Relaxed structures: amorphous Si61Ti24Li15 oxide

A learned potential made each cell by melting and quenching, and DFT then relaxed it at 0 K.

A cell of the glass, with its volume free (Li6O65Si22Ti9), relaxed in r2SCAN+rVV10:
102
Lattice="11.0996 0 0 0 11.0996 0 0 0 11.0996" pbc="T T T"
O 6.741 10.997 0.176
Si 10.216 2.693 0.267
O 3.269 4.85 0.37
Si 6.179 1.284 0.747
O 9.104 3.734 0.767
O 2.379 7.279 0.837
O 6.67 8.457 0.799
O 3.103 10.053 0.752
Si 3.115 0.566 0.863
O 5.421 6.14 0.897
O 4.617 1.068 1.047
O 8.107 6.09 0.964
Ti 1.479 9.042 1.088
O 0.415 10.649 1.142
Si 6.754 6.936 1.326
Li 4.785 9.195 1.393
O 11.022 2.16 1.543
Si 4.338 5.139 1.62
Si 8.73 4.859 1.838
O 5.135 3.753 1.957
Si 0.62 0.808 2.099
O 2.235 1.127 2.108
O 6.867 1.776 2.132
O 10.008 5.323 2.738
Si 6.386 3.178 2.795
Li 2.822 7.331 2.813
O 1.335 8.691 2.793
O 7.611 4.234 2.86
O 6.761 6.947 2.924
O 3.656 5.64 2.95
O 4.29 8.938 3.185
O 0.086 0.583 3.603
Li 3.599 4.244 4.16
O 7.56 9.021 4.242
O 4.322 0.622 4.305
O 5.801 2.836 4.282
Si 10.055 5.748 4.315
Si 7.447 7.417 4.272
O 8.966 6.913 4.493
Li 0.777 9.175 4.523
O 6.993 0.446 4.618
Ti 4.027 9.891 4.559
Si 5.655 1.33 4.899
O 0.362 6.36 4.888
Si 10.859 0.884 5.149
O 1.978 4.242 5.106
O 9.766 4.463 5.234
Si 7.032 10.083 5.321
O 6.509 6.766 5.408
O 9.526 1.737 5.474
O 2.604 9.241 5.647
O 5.485 9.736 5.715
O 1.042 1.659 5.792
Si 1.472 5.599 5.817
O 10.71 10.471 5.781
O 2.659 6.655 6.076
Ti 9.087 3.28 6.413
O 7.336 3.777 6.433
O 5.621 1.357 6.536
O 3.584 2.933 6.636
Ti 1.763 3.054 6.652
Ti 6.793 5.522 6.684
O 7.927 9.989 6.655
Si 2.815 8.099 6.802
O 1.018 4.872 7.239
Ti 9.625 10.267 7.281
Si 4.594 2.068 7.546
O 8.237 6.162 7.525
O 4.272 8.261 7.478
Li 4.988 10.105 7.658
O 9.98 3.687 7.926
O 5.505 5.881 7.872
O 1.736 8.189 7.983
O 9.939 0.786 8.058
O 10.493 9.039 8.215
O 3.814 0.812 8.304
O 1.691 2.312 8.402
O 5.348 3.038 8.58
O 7.736 1.96 8.73
Ti 5.204 7.398 8.842
O 1.506 10.669 8.805
Si 2.308 0.944 9.014
Ti 11.06 4.788 9.043
Si 0.853 9.147 8.95
Si 8.147 5.998 9.16
Si 8.86 0.905 9.269
O 5.66 9.306 9.313
O 8.379 10.441 9.348
Si 6.752 3.081 9.397
O 7.389 4.561 9.46
O 9.716 5.879 9.606
O 7.206 7.271 9.61
O 1.464 5.647 9.812
O 3.843 6.892 9.829
Ti 7.073 9.448 10.326
O 0.132 3.476 10.378
O 0.734 8.666 10.444
O 2.523 1.303 10.601
O 9.478 1.452 10.643
Li 2.084 3.41 10.693
Si 2.643 6.237 10.747
O 6.405 2.541 10.863

A cell of the glass, with its volume free (Li6O63Si22Ti8), relaxed in r2SCAN+rVV10:
99
Lattice="10.92 0 0 0 10.92 0 0 0 10.92" pbc="T T T"
O 4.429 10.344 0.141
O 6.696 7.026 0.198
Li 6.904 0.384 0.261
O 8.38 1.869 0.32
O 0.276 8.737 0.296
Li 2.22 5.655 0.542
O 4.324 5.898 0.507
Si 3.027 0.117 0.597
Si 9.978 1.404 0.602
O 3.255 1.683 0.864
O 0.152 5.447 0.962
O 10.648 2.749 1.216
O 10.399 0.117 1.468
Li 8.705 9.011 1.568
O 7.308 10.226 1.648
O 2.019 3.814 1.77
Si 0.417 4.081 1.781
Si 7.068 6.823 1.792
Ti 0.667 9.487 1.864
O 2.274 10.368 1.863
O 4.528 3.655 2.022
Si 4.725 5.245 1.998
O 8.593 7.077 2.003
Si 3.208 2.738 2.087
O 6.316 5.418 2.218
Li 10.34 6.681 2.309
O 1.616 7.83 2.483
O 6.097 7.831 2.665
O 5.327 0.632 2.935
O 3.577 5.974 2.9
Si 6.818 10.867 2.999
O 10.176 8.971 3.084
O 10.913 4.512 3.287
O 7.892 1.083 3.467
O 3.07 1.997 3.511
Si 2.739 7.246 3.489
O 3.794 8.317 4.066
O 10.072 2.253 4.163
Ti 5.631 8.381 4.279
O 6.675 9.864 4.297
Ti 4.444 1.171 4.44
Si 10.754 3.625 4.635
Si 8.93 1.236 4.654
Si 9.923 9.169 4.651
O 1.913 6.673 4.823
O 9.68 10.732 5.048
O 5.671 2.31 5.125
O 1.253 3.247 5.299
O 8.839 8.229 5.353
O 0.438 8.902 5.421
O 4.136 10.528 5.451
O 4.413 4.677 5.604
O 6.38 7.383 5.622
O 9.889 4.511 5.653
Li 2.643 4.94 5.673
O 8.31 1.816 6.026
Si 1.265 7.604 6.009
Si 4.868 3.304 6.174
O 3.569 2.174 6.309
Si 7.78 7.562 6.403
Li 0.176 10.53 6.56
O 0.215 6.631 6.735
Ti 1.829 2.369 6.824
Si 9.952 5.518 6.917
O 2.442 8.29 6.874
Ti 3.267 9.953 6.899
O 8.494 6.223 6.956
O 1.94 0.239 7.166
O 10.85 1.501 7.285
O 2.223 4.128 7.461
Ti 9.051 1.578 7.64
O 5.596 3.334 7.656
O 7.503 8.473 7.72
O 8.468 10.856 8.109
O 10.265 4.67 8.247
O 4.31 10.113 8.36
O 0.194 9.629 8.646
O 8.329 2.772 8.728
Si 7.86 9.567 8.836
O 1.878 2.206 8.865
Ti 0.928 0.489 8.983
Si 2.355 3.762 9.041
Si 5.388 3.995 9.109
O 5.608 5.615 9.114
O 10.481 7.037 9.474
O 3.864 3.749 9.612
Si 4.95 9.575 9.73
O 6.534 9.979 9.689
O 4.661 7.989 9.809
Si 10.474 8.631 9.762
O 1.43 4.704 9.943
O 10.475 1.172 9.973
Ti 10.483 5.296 9.97
O 8.907 9.054 9.97
O 2.049 10.834 10.237
Si 8.017 3.18 10.257
O 6.394 3.376 10.253
Si 5.344 6.627 10.348
O 8.907 4.48 10.598

A cell of the glass, with its volume free (Li4O64Si22Ti9), relaxed in r2SCAN+rVV10:
99
Lattice="11.0993 0 0 0 11.0993 0 0 0 11.0993" pbc="T T T"
O 5.658 1.36 0.085
O 10.302 6.919 0.098
O 5.908 9.934 0.416
O 0.164 0.176 0.514
Li 2.632 6.405 0.461
O 3.202 8.285 0.539
Ti 0.91 3.357 0.565
O 7.903 3.058 0.874
Si 9.902 10.489 0.888
O 8.753 0.531 0.976
O 1.254 5.177 1.001
Si 6.713 4.153 1.078
Ti 4.842 8.736 1.313
Si 5.414 1.762 1.636
O 5.366 3.391 1.587
O 5.88 7.266 1.585
Ti 10.909 6.23 1.674
Si 8.186 1.769 1.817
O 0.529 2.586 2.136
O 10.089 4.655 2.266
O 7.143 5.149 2.276
O 0.79 7.681 2.384
Li 2.361 9.013 2.39
O 9.946 9.79 2.373
O 4.151 1.216 2.462
O 6.768 1.317 2.463
Si 6.241 6.363 2.861
O 4.236 9.122 2.861
O 9.177 2.207 3.017
Si 10.416 3.258 2.99
O 9.733 6.998 3.315
O 4.875 5.826 3.548
Ti 10.86 8.667 3.577
O 1.16 9.904 3.852
Li 8.088 10.248 3.86
O 3.132 3.41 3.962
O 7.132 7.157 3.969
Ti 3.686 1.633 4.181
O 10.92 3.403 4.515
Ti 3.579 5.034 4.528
Si 8.645 7.334 4.481
Li 4.75 9.478 4.593
O 1.57 1.343 4.696
O 2.154 6.199 4.688
O 6.464 10.469 4.72
O 9.1 8.908 4.797
O 3.396 10.896 4.816
Si 1.811 10.798 5.016
O 5.065 1.78 5.27
Si 0.604 2.409 5.495
O 0.241 7.986 5.509
Si 1.226 6.765 5.904
Ti 5.91 0.266 6.044
O 8.914 6.73 5.98
O 4.299 4.749 6.158
O 10.697 1.488 6.361
O 1.513 3.269 6.521
O 0.278 5.571 6.471
O 1.217 10.482 6.494
O 4.83 10.016 6.829
O 5.901 6.742 6.887
Ti 9.45 8.222 6.914
O 7.347 0.703 7.129
O 2.216 7.111 7.155
Si 0.733 4.374 7.443
Si 5.104 5.4 7.376
O 7.745 8.612 7.37
Ti 0.046 0.244 7.603
O 9.54 10.404 7.797
O 10.54 3.685 8.046
Si 6.67 7.608 8.041
O 6.151 4.406 8.119
Si 8.321 0.346 8.349
Si 4.576 9.67 8.381
Si 2.554 6.32 8.537
O 1.703 4.919 8.602
O 4.105 5.881 8.554
O 10.082 7.827 8.607
O 9.304 1.573 8.83
O 3.12 9.152 8.803
O 5.621 8.504 8.87
O 7.401 6.535 9.025
O 0.935 0.661 9.093
O 4.933 11.012 9.213
Si 9.672 3.102 9.257
Si 7.099 4.963 9.322
O 8.394 4.042 9.368
O 7.474 11.032 9.653
O 2.221 7.098 9.875
Si 10.406 8.214 10.181
O 0.741 8.947 10.206
Si 2.386 8.844 10.258
Si 6.023 11.086 10.403
O 10.55 3.167 10.613
Si 1.445 0.532 10.66
O 6.405 4.883 10.78
O 2.545 10.484 10.847
O 9.473 9.387 10.857
O 1.993 2.043 11.031

A cell of the glass, with its volume free (Li6O65Si22Ti9), relaxed in r2SCAN+rVV10:
102
Lattice="11.1293 0 0 0 11.1293 0 0 0 11.1293" pbc="T T T"
O 10.329 7.86 0.042
O 2.903 8.551 0.004
Li 2.121 5.497 0.111
O 5.057 6.244 0.09
O 1.591 2.372 0.171
O 1.563 10.842 0.151
O 8.867 2.962 0.434
O 9.905 5.323 0.502
Si 7.595 0.129 0.712
O 4.068 2.116 0.803
O 7.512 7.18 0.764
O 6.037 0.569 0.978
Si 9.798 1.816 1.023
Ti 6.462 5.691 1.045
O 7.777 9.688 0.991
Si 2.478 9.78 0.966
Si 10.497 6.677 1.141
Si 2.643 2.634 1.331
O 2.804 4.248 1.505
O 0.959 6.423 1.468
O 3.714 10.595 1.616
O 8.736 0.759 1.652
O 5.374 4.508 2.158
O 1.758 9.01 2.238
O 10.711 2.35 2.263
Si 3.876 4.821 2.641
O 9.878 7.139 2.566
Li 9.599 9.318 2.596
O 3.494 6.405 2.728
O 2.273 2.01 2.818
Ti 1.901 7.289 2.836
O 7.167 5.974 2.93
Ti 4.827 11.012 3.009
Li 0.64 0.801 3.124
O 6.584 10.713 3.309
O 8.537 3.436 3.42
Li 6.886 4.077 3.456
Si 9.982 2.932 3.685
Ti 8.418 6.876 3.737
O 10.636 10.457 3.656
O 4.514 1.433 3.891
O 8.063 8.674 3.878
O 3.586 3.953 3.998
O 4.191 9.698 4.135
Si 3.201 2.365 4.2
O 10.969 4.036 4.424
O 1.451 6.945 4.54
Si 7.381 9.999 4.517
O 10.285 1.676 4.681
Si 10.052 0.097 4.922
O 8.452 10.986 5.173
O 8.537 6.326 5.458
O 2.512 2.038 5.584
Si 4.703 9.305 5.614
O 6.319 9.647 5.705
O 4.63 7.701 5.94
Si 10.883 4.169 6.047
Si 1.194 6.756 6.148
O 11.059 5.76 6.361
O 10.774 10.89 6.354
O 9.444 3.679 6.609
O 0.866 8.209 6.735
O 3.962 10.127 6.774
O 0.785 3.323 6.935
O 2.427 6.085 6.947
O 9.047 8.633 6.853
Ti 8.425 6.778 7.225
Ti 10.656 9.322 7.23
Si 5.159 7.236 7.411
Ti 2.2 2.355 7.515
O 6.752 7.505 7.523
Li 7.35 9.507 7.533
O 3.962 1.555 7.696
O 7.658 5.062 7.847
O 4.796 5.686 7.833
Si 8.63 3.775 7.981
Ti 4.516 0.028 8.196
O 6.4 0.125 8.182
O 7.836 2.378 8.247
Si 3.175 5.421 8.223
O 2.934 3.835 8.331
O 4.444 8.158 8.537
O 9.638 6.868 8.707
O 1.43 1.247 8.927
Si 7.054 1.292 9.127
Li 6.204 4.877 9.106
O 10.605 9.376 9.061
O 9.54 4.051 9.31
O 2.941 6.162 9.641
Si 9.722 8.163 9.685
O 8.161 8.675 9.788
O 5.866 2.075 9.956
O 4.203 0.088 10.068
O 7.899 0.508 10.277
Ti 4.21 7.655 10.297
Si 1.041 1.05 10.485
Si 8.937 4.35 10.784
O 7.364 4.798 10.782
O 5.671 8.746 10.766
O 10.605 1.118 10.932
Si 4.957 1.171 10.998
Si 7.217 8.54 11.111

A cell of the glass, with its volume free (Li6O63Si22Ti8), relaxed in r2SCAN+rVV10:
99
Lattice="11.0111 0 0 0 11.0111 0 0 0 11.0111" pbc="T T T"
O 5.837 5.934 0.055
Si 7.425 6.151 0.106
O 8.198 4.77 0.203
O 3.47 10.086 0.305
O 3.588 4.732 0.491
O 6.013 8.915 0.598
Li 2.9 6.428 0.768
Si 8.843 3.573 1.047
Si 2.056 10.272 1.047
Si 0.668 4.456 1.195
O 7.96 0.494 1.383
O 7.777 7.107 1.384
O 1.467 3.092 1.637
Ti 6.192 1.148 1.725
Li 3.632 3.355 1.727
O 10.176 4.202 1.739
Si 6.768 8.33 1.909
O 1.997 0.577 2.034
O 1.459 5.705 1.955
O 1.905 8.933 2.007
O 7.811 3.021 2.167
O 10.457 1.267 2.388
O 5.355 2.757 2.387
Li 9.279 7.941 2.391
Si 0.974 1.755 2.514
O 10.423 9.6 2.453
Ti 9.133 10.935 2.599
O 7.811 9.234 2.732
O 5.686 0.015 2.833
O 5.676 7.609 2.903
O 6.461 5.105 3.092
Si 0.707 8.911 3.097
Si 6.58 3.48 3.25
O 0.072 7.402 3.326
Si 1.056 6.132 3.483
Si 6.019 6.398 3.954
O 1.242 2.244 4.06
O 0.389 4.812 4.078
Li 6.761 10.142 4.153
O 8.716 0.04 4.383
O 2.311 6.61 4.375
O 1.292 9.464 4.486
O 6.804 2.919 4.685
O 4.738 5.976 4.846
Si 1.199 3.645 4.876
O 7.164 6.987 4.922
O 2.746 4.15 5.064
Si 3.258 5.68 5.34
Si 9.33 0.146 5.878
O 9.946 1.609 6.079
Si 0.943 9.364 6.068
O 10.556 10.164 6.221
O 0.391 3.658 6.257
Li 6.925 3.498 6.417
O 9.28 6.722 6.365
Si 7.632 6.569 6.452
O 0.621 7.838 6.529
O 5.301 9.979 6.559
O 8.063 10.865 6.838
O 7.087 5.206 6.947
O 3.076 6.013 6.91
O 2.203 9.831 6.963
Si 10.85 2.423 7.12
Si 10.372 7.277 7.375
O 7.291 7.912 7.396
Ti 6.445 10.977 7.635
O 1.217 1.723 7.708
Ti 3.905 9.668 7.69
O 6.238 1.728 8.088
O 9.805 8.543 8.33
O 9.926 2.761 8.408
Si 2.975 5.41 8.417
O 10.853 6.135 8.412
O 2.049 4.076 8.46
O 4.497 0.003 8.743
Si 1.87 2.546 8.984
O 4.445 5.11 8.979
Ti 7.963 8.464 8.959
O 4.37 8.581 9.069
O 6.852 10.014 9.197
O 2.252 6.494 9.409
O 9.903 0.337 9.541
O 3.309 2.113 9.528
Ti 5.108 1.846 9.567
Si 10.205 1.905 9.786
Si 0.659 6.372 9.792
O 7.89 6.891 9.769
Ti 10.522 9.481 10.046
O 0.754 2.283 10.153
O 5.647 3.339 10.428
Ti 4.979 9.793 10.375
Si 4.845 4.766 10.533
O 0.247 7.749 10.494
Li 8.155 10.993 10.546
O 0.527 5.029 10.708
O 8.942 9.236 10.697
O 5.592 0.68 10.949
O 9.239 2.443 10.967
O 0.862 10.331 10.993

A cell of the glass, with its volume free (Li4O64Si22Ti9), relaxed in r2SCAN+rVV10:
99
Lattice="10.988 0 0 0 10.988 0 0 0 10.988" pbc="T T T"
O 8.453 4.33 0.072
Si 7.665 0.063 0.437
O 2.914 0.894 0.468
Si 10.018 4.539 0.567
Si 7.125 5.132 0.598
O 9.44 7.831 0.581
O 0.609 9.3 0.574
O 10.732 3.084 0.686
O 7.431 1.65 0.792
O 9.1 10.462 0.914
Si 5.986 2.385 0.962
O 6.037 4.012 1.067
O 3.113 9.238 1.249
Si 10.039 9.18 1.247
O 6.469 10.265 1.234
O 4.201 6.699 1.378
O 0.404 0.673 1.639
Ti 2.058 10.786 1.593
Si 0.194 2.22 1.992
O 7.464 5.827 2.04
O 9.975 5.123 2.089
Si 3.719 8.091 2.193
O 5.319 1.973 2.371
Li 4.728 5.017 2.39
O 1.622 2.832 2.502
Si 6.262 9.686 2.76
O 5.066 8.619 2.87
O 10.176 9.004 2.883
Si 8.735 5.531 3.03
O 7.63 8.908 3.066
O 10.122 2.381 3.208
O 2.553 7.635 3.209
O 2.525 0.16 3.266
O 7.635 1.849 3.68
O 3.587 4.227 3.694
Si 6.048 1.517 3.762
Si 8.956 8.436 3.83
O 5.948 10.898 3.785
Si 2.19 3.395 3.893
O 9.039 6.823 3.913
O 8.465 4.305 4.091
Si 8.894 2.707 4.179
O 1.052 4.408 4.471
Si 2.21 7.922 4.77
Ti 1.923 0.209 5.037
O 2.562 2.3 5.048
O 5.409 2.33 4.988
O 1.701 9.4 5.075
O 5.744 5.118 5.228
Ti 4.545 3.949 5.34
O 1.045 6.914 5.259
O 8.806 8.883 5.391
O 3.583 7.561 5.536
O 6.08 8.813 5.466
O 0.261 0.686 5.654
Si 1.246 5.397 5.735
O 9.17 2.444 5.758
Li 7.431 4.553 5.959
Si 7.458 8.834 6.319
O 2.749 5.13 6.364
O 3.059 0.313 6.511
Ti 4.998 7.789 6.579
Ti 10.309 1.593 6.935
O 0.144 5.022 6.858
Ti 2.92 1.932 7.179
O 1.116 2.505 7.226
O 7.06 7.463 7.169
O 4.238 3.383 7.288
O 7.494 10.098 7.318
O 4.42 9.036 7.735
O 4.838 6.227 7.771
O 7.048 4.501 7.873
Si 0.501 3.878 7.966
O 9.63 0.355 8.065
Ti 3.584 4.915 8.125
O 10.128 3.142 8.385
Ti 6.881 6.067 8.515
Si 8.466 10.325 8.6
O 1.782 4.44 8.783
O 8.716 6.158 8.848
O 3.122 1.629 8.944
Li 8.647 4.114 8.929
O 8.983 8.889 9.092
O 0.382 7.85 9.267
Si 4.034 9.294 9.273
O 2.423 9.427 9.529
Ti 9.705 7.326 9.784
O 4.672 10.664 9.81
O 7.608 10.98 9.813
O 3.818 5.317 10.011
O 4.591 7.987 10.072
Si 3.928 1.058 10.216
Si 1.409 8.46 10.332
Li 1.538 5.374 10.363
O 6.526 6.045 10.424
O 10.701 5.544 10.534
O 5.079 2.094 10.66
Si 3.84 6.736 10.762
O 2.224 7.127 10.833
